Relaxed point defects in PbTiO3 (Pm-3m)

Each is one defect in a periodic cell, named by the atoms that it adds and removes. Nearby atoms may have rearranged, and its site needn't be the most stable one. Unless it was free, the lattice is the bulk crystal's, which may come from another functional.

O in place of one Ti atom (O37Pb12Ti11, charge -1, atomic moments summing to 0.9 μB), loosely relaxed in r2SCAN:
60
Lattice="3.9351 7.8702 3.9351 3.9351 3.9351 -7.8702 -3.9351 7.8702 -3.9351" pbc="T T T"
Pb -0.033 11.787 -11.605
O 0.036 10.072 -9.873
Ti 1.974 9.697 -9.776
O 1.574 12.928 -9.073
O 2.242 13.611 -8.083
O 1.944 9.922 -7.93
Pb 0.038 7.795 -7.683
Pb -0.151 11.579 -7.655
Pb 4.023 11.667 -7.706
Pb 4.13 7.654 -7.596
O 2.015 15.734 -6.16
O 3.669 6.07 -6.081
O 3.901 13.793 -6.113
O -0.075 6.075 -5.993
O 1.849 7.967 -5.984
O -0.027 9.901 -6
O 3.956 9.917 -5.972
O 1.949 11.844 -6.018
Ti -2.028 9.765 -5.859
Ti 1.996 9.824 -5.863
Ti 5.853 13.752 -5.851
Ti 1.895 5.864 -5.832
Ti 5.937 9.84 -5.821
Ti 1.949 13.7 -5.762
O -1.967 9.93 -4.069
O 1.876 6.031 -3.97
O 2.017 9.899 -4.008
O 5.978 10.029 -3.972
O 1.945 13.838 -3.983
O 5.723 13.815 -4.028
O -1.975 6.139 -3.915
Pb 3.911 7.709 -3.886
Pb 0.046 7.895 -3.787
Pb 3.923 11.716 -3.756
Pb -0.186 11.541 -3.691
O 3.972 5.956 -2.184
O 1.954 3.994 -2.115
O 2.031 7.894 -2.077
O 4.011 9.854 -2.13
O 0.219 9.986 -2.056
O 1.924 15.79 -2.105
O -0.012 5.999 -2.014
Ti 5.931 9.738 -1.986
O 2.098 11.897 -1.956
O 5.788 11.855 -2.026
O 0.026 13.877 -2.01
Ti 1.94 5.881 -1.933
Ti 2.027 9.782 -1.921
O -1.603 8.038 -1.833
Ti 1.962 13.768 -1.837
O 2.033 5.978 -0.074
O 2.061 9.908 -0.055
O 5.867 9.886 -0.107
Pb -0.039 11.555 -0.133
Pb 3.966 11.654 0.095
Pb 3.899 7.762 0.153
O 2.021 7.946 1.845
O 2.001 4.091 1.925
O 3.906 9.926 1.905
O 1.924 11.843 1.861

O in place of one Ti atom (O37Pb12Ti11, charge -3, atomic moments summing to 0.9 μB), loosely relaxed in r2SCAN:
60
Lattice="3.9351 7.8702 3.9351 3.9351 3.9351 -7.8702 -3.9351 7.8702 -3.9351" pbc="T T T"
Ti 1.95 9.822 -9.794
O 1.377 11.833 -9.667
Pb 3.766 15.446 -7.975
O 1.861 6.073 -7.927
O 2.053 9.827 -7.936
Pb 4.025 4.203 -7.762
Pb 4.006 7.814 -7.686
O 1.948 13.973 -7.717
Pb -0.099 11.781 -7.635
Pb 3.957 11.839 -7.58
O 3.771 6.088 -6.103
O 0.026 9.874 -6.051
O 1.965 11.842 -6.061
O 3.944 13.839 -6.001
Ti 1.946 5.856 -5.859
O 1.963 7.961 -5.889
Ti -2.008 9.843 -5.925
Ti 1.964 9.821 -5.853
O 3.931 10.009 -5.926
O 3.894 17.627 -5.897
O -0.007 6.09 -5.845
Ti 5.947 9.924 -5.817
Ti 1.861 13.737 -5.843
Ti 5.87 13.858 -5.849
O 1.908 15.79 -5.728
Pb 4.148 7.558 -4.166
O -1.871 9.704 -4.082
O 1.929 2.201 -3.992
O 2.078 5.87 -3.96
Pb -0.029 7.901 -4.017
O 5.91 9.837 -3.957
O 1.953 10.007 -3.974
O -1.993 6.249 -3.94
O 2.081 13.761 -3.909
Pb 3.853 15.676 -3.898
Pb 3.863 11.711 -3.786
Pb -0.249 11.539 -3.664
O 1.946 15.815 -2.209
O 0.055 5.706 -2.126
O 1.913 7.885 -2.091
O 3.966 9.96 -2.06
O 5.915 11.867 -2.139
O 0.005 13.868 -2.068
Ti 5.954 9.792 -1.966
O 0.002 2.074 -1.938
O 2.087 3.965 -1.913
Ti 1.872 5.911 -1.925
O 3.92 5.963 -1.894
O -1.206 7.811 -1.859
Ti 2.009 9.734 -1.946
O 0.203 10.075 -1.941
O 2.094 11.929 -1.872
Ti 1.94 13.772 -1.918
O 1.88 6.116 -0.041
Pb 3.923 7.796 0.006
O 2.085 9.809 -0.024
Pb 3.855 11.731 0.029
O 1.902 4.146 1.819
O 1.954 11.865 1.775
O 1.982 7.983 1.98

O in place of one Ti atom (O37Pb12Ti11, charge -5, atomic moments summing to 0.9 μB), loosely relaxed in r2SCAN:
60
Lattice="3.9351 7.8702 3.9351 3.9351 3.9351 -7.8702 -3.9351 7.8702 -3.9351" pbc="T T T"
Pb 0.43 12.24 -11.369
Ti 1.908 9.89 -9.884
O 2.062 7.846 -9.716
O 1.25 11.607 -9.143
Pb 3.476 12.213 -8.311
Pb 3.749 15.771 -8.047
O 2.135 9.701 -7.847
O -1.862 9.894 -7.846
Pb -0.362 11.896 -7.679
O 2 13.944 -7.688
Ti 1.93 5.925 -6.001
O 0.096 9.89 -5.967
Ti 1.992 9.912 -6.01
Ti 5.826 13.792 -5.972
O 3.809 5.985 -5.88
O -1.883 7.873 -5.87
O 2.057 7.909 -5.884
Ti -2.075 9.865 -5.936
O 2.043 11.848 -5.901
Ti 1.837 13.807 -5.852
O 3.927 17.441 -5.912
O 2.019 3.943 -5.817
O 3.972 9.923 -5.832
O 3.957 13.847 -5.839
O 0.019 5.956 -5.739
O 1.931 15.757 -5.686
Pb 4.151 7.667 -4.339
Pb 0.146 8.016 -4.301
O -1.856 9.856 -4.061
Pb 3.79 11.884 -4.059
Pb 3.831 15.796 -4.112
O 2.043 9.895 -3.948
O 5.936 9.861 -3.889
O 2.106 13.753 -3.867
O 5.87 13.769 -3.903
O 1.985 5.948 -3.849
Pb -0.392 11.607 -3.713
O -1.24 7.632 -2.637
Ti 2.013 9.883 -2.096
Ti 5.895 9.888 -2.055
Ti 1.862 5.989 -1.957
O 2.18 11.825 -2.001
O 0.043 13.794 -1.973
Ti 1.88 13.824 -1.973
O 0.026 1.981 -1.924
O 2.013 3.953 -1.858
O 0.045 5.697 -1.884
O 1.962 7.909 -1.896
O 4 9.814 -1.868
O 0.183 10.013 -1.899
O 3.923 5.951 -1.846
Pb 3.815 7.961 -0.156
Pb -0.108 4.004 -0.118
Pb 3.756 11.892 -0.097
O 1.987 5.985 0.031
O 2.068 9.908 0.03
O 1.914 13.503 0.001
Ti 1.915 6.059 1.908
O 2.019 4.142 2.012
O 2 7.956 1.997

O in place of one Pb atom (O37Pb11Ti12, charge -2), loosely relaxed in r2SCAN:
60
Lattice="3.9351 7.8702 3.9351 3.9351 3.9351 -7.8702 -3.9351 7.8702 -3.9351" pbc="T T T"
Ti 1.857 9.903 -9.92
Ti 1.872 13.743 -9.918
O 0.038 9.841 -9.772
Pb 3.785 15.678 -7.978
Pb 3.808 7.919 -7.898
Pb -0.223 11.76 -7.911
Pb 3.774 11.762 -7.929
O 2.01 6.06 -7.843
O -1.854 9.867 -7.8
O 2.071 9.85 -7.829
O 2.074 13.816 -7.823
Ti 1.965 5.834 -6.016
O 1.988 3.917 -5.856
O -1.874 7.867 -5.895
Ti -2.093 9.794 -5.897
Ti 1.905 9.817 -5.923
Ti 5.891 9.836 -5.864
O 2.075 11.811 -5.863
Ti 1.933 13.756 -5.931
O 3.98 5.911 -5.835
O 0.095 5.952 -5.822
O 2.114 7.896 -5.826
O 0.081 9.823 -5.838
O 4.036 9.9 -5.849
O 0.086 13.801 -5.835
O 4.021 13.766 -5.827
O 2.093 15.702 -5.69
O 6.209 11.45 -4.881
Pb -0.132 7.804 -4.067
Pb 3.796 7.819 -4.01
Pb -0.195 11.812 -3.976
Pb 3.768 11.811 -3.963
O -1.865 5.927 -3.908
O 2.071 5.898 -3.878
O -1.875 9.839 -3.916
O 2.093 9.846 -3.883
O 2.087 13.73 -3.876
Pb 3.777 15.717 -3.935
O 5.901 9.427 -3.824
Ti 1.895 5.875 -1.973
Ti 1.906 9.814 -1.992
Ti 5.884 9.807 -2.039
O -1.89 11.771 -1.969
O 0.06 13.642 -1.979
Ti 1.864 13.772 -1.979
O 0.034 2.072 -1.946
O 2.1 3.928 -1.93
O -1.903 4.006 -1.936
O 0.057 5.912 -1.914
O -1.853 7.888 -1.887
O 2.053 7.876 -1.873
O 4.007 9.8 -1.852
O 0.067 9.861 -1.928
O 2.127 11.813 -1.903
Pb 3.899 7.86 -0.152
Pb 3.867 11.789 -0.147
O 2.075 5.829 0.015
O 2.031 9.932 0.03
O 2.086 7.98 1.624
Ti 1.947 9.993 1.929

O in place of one Pb atom (O37Pb11Ti12, charge -4), loosely relaxed in r2SCAN:
60
Lattice="3.9351 7.8702 3.9351 3.9351 3.9351 -7.8702 -3.9351 7.8702 -3.9351" pbc="T T T"
O 0.027 9.802 -9.705
O 2.12 11.687 -9.682
Pb 3.717 15.496 -8.083
Pb 3.774 7.989 -8.021
Pb 3.728 11.885 -8.041
O 1.944 6.028 -7.848
O 2.089 9.833 -7.817
O -1.871 9.932 -7.823
Pb -0.205 11.642 -7.769
O 2.033 13.876 -7.721
Ti 1.928 5.797 -6.019
Ti -2.083 9.739 -5.952
O -1.8 7.898 -5.927
Ti 1.928 9.812 -5.934
O 0.072 9.949 -5.914
Ti 5.868 9.903 -5.916
O 2.099 11.846 -5.858
Ti 1.913 13.743 -5.888
Ti 5.882 13.701 -5.916
O 3.992 13.882 -5.85
O 1.975 3.965 -5.757
O 0.064 5.983 -5.8
O 3.838 6.086 -5.794
O 1.958 7.93 -5.797
O 3.979 9.86 -5.84
O 0.046 13.833 -5.802
O 1.991 15.798 -5.759
Pb 4.071 7.701 -4.173
Pb 0.115 7.684 -4.126
O -1.817 9.989 -4.046
Pb 3.757 11.751 -3.997
Pb 3.813 15.65 -4.04
O -1.838 5.88 -3.92
O 2.007 6.01 -3.871
O 2.055 9.917 -3.902
O 5.893 9.857 -3.898
O 2.116 13.808 -3.873
O -3.746 8.038 -3.763
Pb -0.246 11.649 -3.769
Ti -2.796 8.991 -2.809
Ti -2.088 5.842 -2.089
Ti 5.913 9.84 -2.086
O 0.033 2.083 -1.992
O 2.07 3.988 -1.976
Ti 1.934 5.866 -1.996
Ti 1.981 9.792 -2.013
O 0.054 13.818 -2.016
Ti 1.855 13.784 -1.952
O -1.852 3.979 -1.879
O 0.065 5.911 -1.886
O 2.048 7.908 -1.87
O 0.158 9.93 -1.902
O 4.009 9.908 -1.868
O 2.112 11.864 -1.949
O -1.865 11.966 -1.905
Pb 3.827 7.796 -0.116
Pb 3.827 11.704 -0.108
O 2.026 5.948 0.03
O 2.058 9.936 0.038
O 1.963 7.94 1.94

O in place of one Pb atom (O37Pb11Ti12, charge -1, atomic moments summing to 0.9 μB), loosely relaxed in r2SCAN:
60
Lattice="3.9351 7.8702 3.9351 3.9351 3.9351 -7.8702 -3.9351 7.8702 -3.9351" pbc="T T T"
Ti 1.859 9.917 -9.925
Ti 1.871 13.708 -9.932
O 0.032 9.84 -9.758
Pb 3.79 15.68 -7.973
O 2.013 6.064 -7.856
Pb 3.815 7.908 -7.921
Pb -0.22 11.749 -7.917
Pb 3.77 11.759 -7.949
O -1.867 9.873 -7.794
O 2.086 9.859 -7.826
O 2.072 13.835 -7.82
Ti 1.968 5.837 -6.035
O 1.984 3.914 -5.85
O -1.858 7.864 -5.918
Ti -2.101 9.799 -5.901
Ti 1.918 9.811 -5.935
O 4.046 9.894 -5.854
Ti 1.936 13.754 -5.945
O 0.093 5.945 -5.826
O 3.976 5.916 -5.829
O 2.099 7.895 -5.811
O 0.08 9.833 -5.825
O 2.079 11.814 -5.844
O 0.072 13.799 -5.818
O 4.021 13.783 -5.844
O 2.043 15.697 -5.645
O 6.257 11.436 -4.897
Pb -0.099 7.801 -4.089
Pb 3.788 7.822 -4.007
Pb -0.164 11.782 -4.038
O -1.856 5.942 -3.909
O 2.063 5.88 -3.878
O -1.872 9.822 -3.914
O 2.102 9.875 -3.88
Pb 3.688 11.835 -3.923
O 2.082 13.704 -3.865
Pb 3.758 15.733 -3.933
O 5.882 9.39 -3.817
Ti 1.896 5.869 -1.989
Ti 1.903 9.813 -1.976
Ti 5.89 9.822 -2.05
O -1.896 11.757 -1.987
Ti 1.858 13.79 -1.959
O 0.026 2.082 -1.941
O 2.091 3.928 -1.914
O -1.892 4.04 -1.943
O 0.052 5.937 -1.896
O -1.849 7.885 -1.856
O 2.068 7.876 -1.886
O 0.058 9.865 -1.915
O 2.147 11.808 -1.913
O 0.049 13.643 -1.949
O 4.004 9.792 -1.841
Pb 3.937 7.866 -0.22
Pb 3.886 11.807 -0.176
O 2.052 5.827 0.028
O 2.022 9.913 0.036
O 2.117 8 1.739
Ti 1.942 10.081 1.92
Ti 1.956 5.779 1.956

O in place of one Pb atom (O37Pb11Ti12, charge +1, atomic moments summing to 0.9 μB), loosely relaxed in r2SCAN:
60
Lattice="3.9351 7.8702 3.9351 3.9351 3.9351 -7.8702 -3.9351 7.8702 -3.9351" pbc="T T T"
Ti 1.836 9.901 -9.941
Ti 1.862 13.687 -9.918
O 1.939 7.899 -9.822
O 0.031 9.931 -9.727
O 1.942 15.717 -9.694
Pb 3.759 7.819 -7.979
Pb 3.803 11.782 -7.998
O 1.979 6.024 -7.853
O 2.07 9.876 -7.856
Pb -0.116 11.791 -7.926
O 2.046 13.706 -7.856
O -1.925 9.78 -7.823
Ti 1.942 5.823 -6.012
Ti 1.921 9.795 -5.991
Ti 1.931 13.782 -5.989
O 2.13 15.781 -5.979
O -1.931 7.872 -5.864
O 2.114 7.895 -5.863
O 0.054 9.798 -5.86
O 4.015 13.674 -5.885
Ti 5.866 13.925 -5.921
O 3.97 5.873 -5.842
O 0.065 5.985 -5.823
Ti -2.107 9.774 -5.84
O 4.017 9.933 -5.837
O 1.982 11.824 -5.794
O 0.065 13.865 -5.834
O 1.93 3.939 -5.718
O 6.221 11.728 -5.542
O 6.746 11.404 -4.3
Pb -0.112 7.786 -4.093
Pb -0.03 11.707 -4.144
Pb 3.751 7.787 -4.01
O 6.165 10.179 -3.977
Pb 3.66 11.812 -4.008
O -1.932 5.875 -3.934
O 2.067 5.964 -3.92
O -1.878 9.92 -3.913
O 2.035 9.856 -3.898
O 2.092 13.811 -3.912
Pb 3.794 15.655 -3.914
Ti 1.873 5.854 -2.062
O 2.122 3.946 -1.966
O 0.029 5.856 -1.975
Ti 1.91 9.796 -2.027
O 0.007 13.599 -2.042
Ti 1.809 13.797 -1.988
O 0.026 2.113 -1.915
O -1.808 7.878 -1.944
O 2.018 7.872 -1.936
O 4.022 9.755 -1.942
O 0.053 9.918 -1.882
O 2.128 11.799 -1.924
Ti 5.884 9.833 -1.797
Pb 3.804 7.836 -0.184
Pb 3.822 11.859 -0.158
Pb -0.071 11.716 -0.139
O 1.978 5.95 -0.007
O 2.057 9.745 0.076
Ti 1.895 5.699 1.778

Ti in place of one O atom (O35Pb12Ti13, charge +2, atomic moments summing to 1.7 μB), loosely relaxed in r2SCAN:
60
Lattice="3.9351 7.8702 3.9351 3.9351 3.9351 -7.8702 -3.9351 7.8702 -3.9351" pbc="T T T"
Ti -0.006 11.795 -9.889
Ti 2.02 9.815 -9.755
Ti 2.075 13.86 -9.725
O 1.999 9.781 -7.906
O 1.937 13.802 -7.884
Pb 0.017 8.067 -7.784
Pb 3.954 7.705 -7.741
Pb 3.933 11.881 -7.748
Pb 0.026 11.967 -7.268
O 1.997 3.965 -5.96
O 2.036 7.871 -5.961
O 5.835 7.859 -5.962
O 0.008 9.799 -5.992
O 1.931 11.796 -5.963
O 3.92 13.747 -5.972
Ti 5.841 9.831 -5.852
O 3.928 9.876 -5.927
O -0.01 13.7 -5.893
Ti 5.831 13.873 -5.87
O 1.898 15.724 -5.918
O 3.935 17.631 -5.922
Ti 1.884 6.007 -5.818
Ti -1.909 9.899 -5.837
Ti 2.025 9.855 -5.821
Ti 2.033 13.866 -5.806
O 1.994 5.937 -3.974
O 1.947 9.804 -3.973
O 5.889 9.792 -3.971
O -1.951 9.857 -3.991
O 1.974 13.724 -3.953
O 5.866 13.807 -4.002
Pb 0.051 3.987 -3.816
Pb 3.899 7.878 -3.811
Pb -0.015 7.991 -3.795
Pb 3.987 11.883 -3.836
Pb 0.066 11.958 -3.77
O 1.967 3.935 -2.055
O 0.009 5.938 -2.069
O -2.007 7.896 -2.018
O 2.024 7.859 -2.01
O 0.022 9.724 -2.03
O 3.91 9.861 -2.025
O 1.9 11.794 -2.028
O 3.915 13.677 -2.019
O -0.026 13.753 -2.007
O 1.923 15.724 -2.012
Ti 1.895 5.994 -1.861
Ti 5.862 9.824 -1.916
Ti 1.98 9.909 -1.908
Ti 2.036 13.791 -1.911
Pb 3.915 7.99 -0.085
O 1.919 5.897 -0.017
O 1.967 9.799 -0.039
O 5.859 9.794 -0.041
Pb 0.059 12.009 0.039
O 1.942 13.727 -0.047
O 1.99 7.864 1.933
O 3.934 9.783 1.914
O 2.01 11.801 1.868
Pb 3.915 7.956 3.247

Ti in place of one O atom (O35Pb12Ti13, charge +6), loosely relaxed in r2SCAN:
60
Lattice="3.9351 7.8702 3.9351 3.9351 3.9351 -7.8702 -3.9351 7.8702 -3.9351" pbc="T T T"
Ti -0.009 11.461 -9.85
O 1.764 11.894 -9.796
O -1.953 9.846 -7.871
O 2.026 9.866 -7.854
O 1.806 13.796 -7.863
O 2.085 5.956 -7.771
Pb 0.05 11.945 -7.271
Ti 1.732 6.01 -5.953
Ti 1.998 9.786 -5.986
Ti 5.838 9.799 -5.957
Ti -1.952 9.888 -6.04
Ti 2.045 13.8 -5.954
O -0.039 5.986 -5.853
O 0.014 9.834 -5.872
O 1.906 11.837 -5.861
O 5.937 11.851 -5.859
O 3.93 13.819 -5.867
O 3.933 17.594 -5.87
O 2.16 4.034 -5.845
O -1.99 7.903 -5.823
O 2.118 7.874 -5.845
O 5.763 7.872 -5.841
O 3.929 9.986 -5.844
O -0.003 13.713 -5.805
O 1.887 15.736 -5.845
Pb 3.936 11.76 -4.067
O 2.139 5.95 -3.951
Pb -0.185 7.942 -4.045
Pb 3.871 7.89 -3.986
Pb 3.855 15.775 -3.985
O -1.946 5.899 -3.866
O 1.987 9.882 -3.898
O 5.863 9.863 -3.879
Pb 0.055 11.855 -3.944
O 1.972 13.807 -3.902
O -2.05 9.871 -3.805
Ti 1.974 5.994 -2.066
Ti 1.974 9.847 -2.06
Ti -1.754 5.758 -2.003
O 0.056 6.012 -1.965
Ti 5.703 9.691 -2.045
Ti -1.74 9.94 -1.951
Ti 1.91 13.74 -2.047
O 0.016 1.981 -1.945
O -1.891 3.938 -1.919
O 2.003 3.962 -1.946
O 2.068 7.912 -1.914
O 0.029 9.845 -1.904
O 3.909 9.973 -1.913
O 1.919 11.844 -1.903
O -0.031 13.811 -1.914
Pb 0.088 3.839 -0.103
Pb 3.843 7.782 -0.119
Pb 3.908 11.729 -0.084
Pb 0.108 11.928 -0.071
O 1.929 5.956 0.04
Pb 0.039 7.765 0.009
O 1.98 9.908 0.036
Ti 1.916 9.86 1.864
Pb 3.922 8.003 3.287

Ti in place of one O atom (O35Pb12Ti13, charge +3, atomic moments summing to 0.9 μB), loosely relaxed in r2SCAN:
60
Lattice="3.9351 7.8702 3.9351 3.9351 3.9351 -7.8702 -3.9351 7.8702 -3.9351" pbc="T T T"
O -0.027 9.942 -9.763
Ti 1.955 9.912 -9.775
O 1.78 11.874 -9.834
Ti -0.233 12.03 -9.53
O 2.047 9.757 -7.898
O 1.853 13.807 -7.922
Pb 3.974 7.857 -7.813
Pb -0.06 8.118 -7.836
Pb 3.896 11.869 -7.719
Pb 0.158 11.766 -7.034
Ti 1.791 6.009 -6.103
O 3.91 13.789 -6.047
O 2.004 7.855 -5.875
O 0.009 9.771 -5.927
O 3.95 9.824 -5.876
O 2.058 11.791 -5.897
Ti 5.819 13.88 -5.946
O 1.944 15.742 -5.875
O -0.034 5.83 -5.77
Ti 2.092 9.761 -5.782
Ti -1.971 9.891 -5.845
Ti 5.896 9.875 -5.793
O 5.872 11.813 -5.839
O -0.007 13.713 -5.829
Ti 2.029 13.88 -5.785
O 2.759 5.574 -4.544
O 5.82 13.937 -4.063
O 5.951 9.691 -3.966
O -1.973 9.809 -3.992
O 1.939 9.869 -3.944
Pb 3.873 11.792 -3.907
O 2.052 13.733 -3.929
Pb -0.028 3.99 -3.815
Pb 3.958 7.739 -3.841
Pb -0.023 7.991 -3.839
Pb 0.093 11.896 -3.677
O 5.846 11.784 -2.317
O 0.019 5.945 -2.178
O 2.012 7.799 -2.184
O -0.034 13.748 -2.077
O 1.953 3.96 -2.018
O 0.006 9.714 -2.019
O 3.91 9.844 -2.035
O 1.884 11.777 -1.959
O 1.905 15.741 -2.046
Ti 2.027 9.839 -1.926
Ti -1.836 9.92 -1.911
Ti 5.851 9.853 -1.944
Ti 1.989 13.816 -1.89
Ti 1.922 5.961 -1.766
O 1.993 9.711 -0.054
O 1.836 5.983 -0.001
Pb 3.971 7.971 0.021
O 5.84 9.851 -0.032
O 1.84 13.825 -0.03
Pb 0.055 11.962 0.052
O 1.906 3.919 1.827
O 1.962 11.844 1.775
O 3.912 9.821 1.95
Pb 3.937 8.049 3.495

Ti in place of one O atom (O35Pb12Ti13, charge +7, atomic moments summing to 0.9 μB), loosely relaxed in r2SCAN:
60
Lattice="3.9351 7.8702 3.9351 3.9351 3.9351 -7.8702 -3.9351 7.8702 -3.9351" pbc="T T T"
Ti -0.009 11.469 -9.869
O 1.765 11.895 -9.798
O -1.935 9.825 -7.87
O 2.02 9.878 -7.857
O 1.773 13.787 -7.866
O 2.162 5.932 -7.752
Pb 0.058 11.952 -7.253
Ti 1.999 9.78 -5.979
Ti 5.83 9.796 -5.964
Ti -1.949 9.891 -6.041
Ti 1.746 6.006 -5.931
O 2.164 7.871 -5.857
O 0.018 9.838 -5.861
O 1.912 11.836 -5.858
O 5.932 11.85 -5.869
Ti 2.045 13.804 -5.946
O 3.929 13.811 -5.855
O 1.895 15.735 -5.856
O 3.935 17.596 -5.868
O 2.156 4.025 -5.818
O -0.029 5.986 -5.847
O -1.994 7.9 -5.81
O 5.728 7.875 -5.84
O 3.931 10.01 -5.846
O 0 13.717 -5.781
Pb 3.936 11.757 -4.071
O 2.177 5.953 -3.957
Pb -0.19 7.932 -4.032
Pb 3.871 7.887 -3.988
Pb 3.839 15.782 -3.982
O -1.96 5.882 -3.868
O 2.006 9.879 -3.903
O 5.868 9.875 -3.882
Pb 0.068 11.857 -3.945
O 1.978 13.816 -3.905
O -2.099 9.871 -3.802
Ti 1.97 9.851 -2.059
O 0.015 1.977 -1.985
O 2 3.963 -1.959
Ti -1.754 5.752 -1.991
O 0.058 6.013 -1.993
Ti 1.981 5.997 -2.049
Ti 5.7 9.696 -2.041
Ti 1.914 13.74 -2.044
O -1.896 3.931 -1.899
O 2.072 7.914 -1.918
O 0.02 9.846 -1.932
Ti -1.75 9.944 -1.941
O 3.905 9.969 -1.901
O 1.916 11.845 -1.92
O -0.032 13.817 -1.922
Pb 0.08 3.811 -0.097
Pb 3.849 7.796 -0.123
Pb 3.913 11.736 -0.082
Pb 0.101 11.944 -0.069
O 1.923 5.95 0.029
Pb 0.032 7.758 0.007
O 1.958 9.917 0.027
Ti 1.905 9.865 1.849
Pb 3.899 8.015 3.276

Ti in place of one O atom (O35Pb12Ti13, charge +5, atomic moments summing to 0.6 μB), loosely relaxed in r2SCAN:
60
Lattice="3.9351 7.8702 3.9351 3.9351 3.9351 -7.8702 -3.9351 7.8702 -3.9351" pbc="T T T"
Ti 0.011 11.609 -9.878
O 2 7.871 -9.769
O 0.016 9.834 -9.764
O 1.857 11.83 -9.809
O -1.956 9.832 -7.854
O 2.07 5.937 -7.792
O 2.03 9.838 -7.837
O 1.91 13.786 -7.826
Pb 0.02 11.993 -7.274
Ti 1.787 5.996 -5.963
Ti 1.977 9.819 -5.983
Ti 5.815 9.822 -5.97
Ti -1.953 9.897 -6.025
O 0.015 9.79 -5.88
O 1.901 11.82 -5.854
Ti 2.042 13.838 -5.948
O 2.11 3.983 -5.847
O -0.019 5.919 -5.837
O -1.987 7.877 -5.825
O 2.112 7.863 -5.845
O 5.811 7.871 -5.835
O 3.938 9.958 -5.836
O 0.014 13.733 -5.812
O 3.944 13.749 -5.844
O 1.973 15.754 -5.828
Pb 3.905 11.799 -4.069
Pb 3.836 7.897 -4.007
Pb -0.152 7.964 -4.041
Pb 3.871 15.833 -3.99
O -1.934 5.854 -3.873
O 2.077 5.938 -3.908
O 1.992 9.836 -3.899
O 5.892 9.842 -3.884
Pb -0.007 11.906 -3.936
O 1.994 13.779 -3.895
O -2.015 9.867 -3.843
Ti 1.941 9.88 -2.059
Ti 1.942 13.751 -2.051
Ti -1.802 5.789 -2.015
Ti 1.931 6.013 -2.035
Ti 5.736 9.747 -2.049
Ti -1.805 9.939 -1.986
O 0.017 1.97 -1.939
O 2.049 3.95 -1.935
O 0.033 5.96 -1.933
O 2.049 7.893 -1.888
O 0.017 9.783 -1.903
O 3.921 9.907 -1.906
O 1.936 11.817 -1.913
O -0.01 13.781 -1.91
Pb 3.836 7.849 -0.154
Pb 0.019 3.833 -0.093
Pb 3.905 11.78 -0.105
Pb 0.042 11.961 -0.098
O 1.963 5.917 0.041
Pb -0.034 7.855 -0.035
O 1.982 9.888 0.033
Ti 1.906 9.882 1.86
O 2.03 7.9 1.997
Pb 3.916 7.953 3.259

Ti in place of one Pb atom (O36Pb11Ti13, charge +2), loosely relaxed in r2SCAN:
60
Lattice="3.9351 7.8702 3.9351 3.9351 3.9351 -7.8702 -3.9351 7.8702 -3.9351" pbc="T T T"
Ti 1.847 9.865 -9.896
Ti 1.873 13.729 -9.88
Pb 3.802 7.8 -7.965
Pb 3.761 11.78 -7.964
O 2.325 5.629 -7.888
O -1.812 9.917 -7.886
O 1.92 9.892 -7.883
Pb -0.094 11.774 -7.907
Pb 3.827 15.682 -7.936
O 2.123 13.787 -7.83
O 2.287 3.907 -6.128
O 3.976 17.7 -6.104
O 1.965 7.833 -6.004
Ti 5.76 9.747 -6.008
Ti 1.876 9.818 -5.976
O 3.954 9.77 -5.997
O 0.038 13.772 -5.981
Ti 5.803 13.816 -5.955
Ti 1.925 5.904 -5.918
O -1.733 7.901 -5.898
Ti -2.082 9.801 -5.882
O 2.044 11.819 -5.861
Ti 1.884 13.747 -5.95
O 1.967 15.781 -5.909
O 4.009 6.036 -5.755
O 0.048 9.918 -5.83
O 5.91 11.793 -5.732
O 3.969 13.823 -5.712
Ti 6.844 11.566 -4.094
O 1.953 5.838 -3.969
Pb 3.796 7.82 -3.953
Pb -0.151 7.87 -3.952
Pb -0.115 11.72 -4.042
O -1.687 5.903 -3.9
O 2.063 9.836 -3.925
O -1.961 9.864 -3.918
O 5.818 10.008 -3.933
Pb 3.582 11.857 -3.901
Pb 3.766 15.701 -3.909
O 1.841 13.818 -3.845
O 4.023 13.676 -2.08
Ti 1.893 5.86 -2.015
O 2.102 7.882 -1.967
O 0.037 9.792 -1.986
Ti 1.874 9.804 -2.016
O -1.868 3.917 -1.89
O 2.008 3.947 -1.91
O -1.928 7.886 -1.944
Ti 5.812 9.788 -1.888
O 3.967 9.962 -1.867
O -1.778 11.855 -1.899
O 1.884 11.869 -1.892
Ti 1.828 13.847 -1.904
O 0.075 5.947 -1.829
O 0.028 14.215 -1.44
Pb 3.805 7.834 -0.066
O 2.168 5.959 0.04
O 1.928 9.795 0.049
Pb 3.766 11.814 -0.047
O 3.986 9.775 1.889
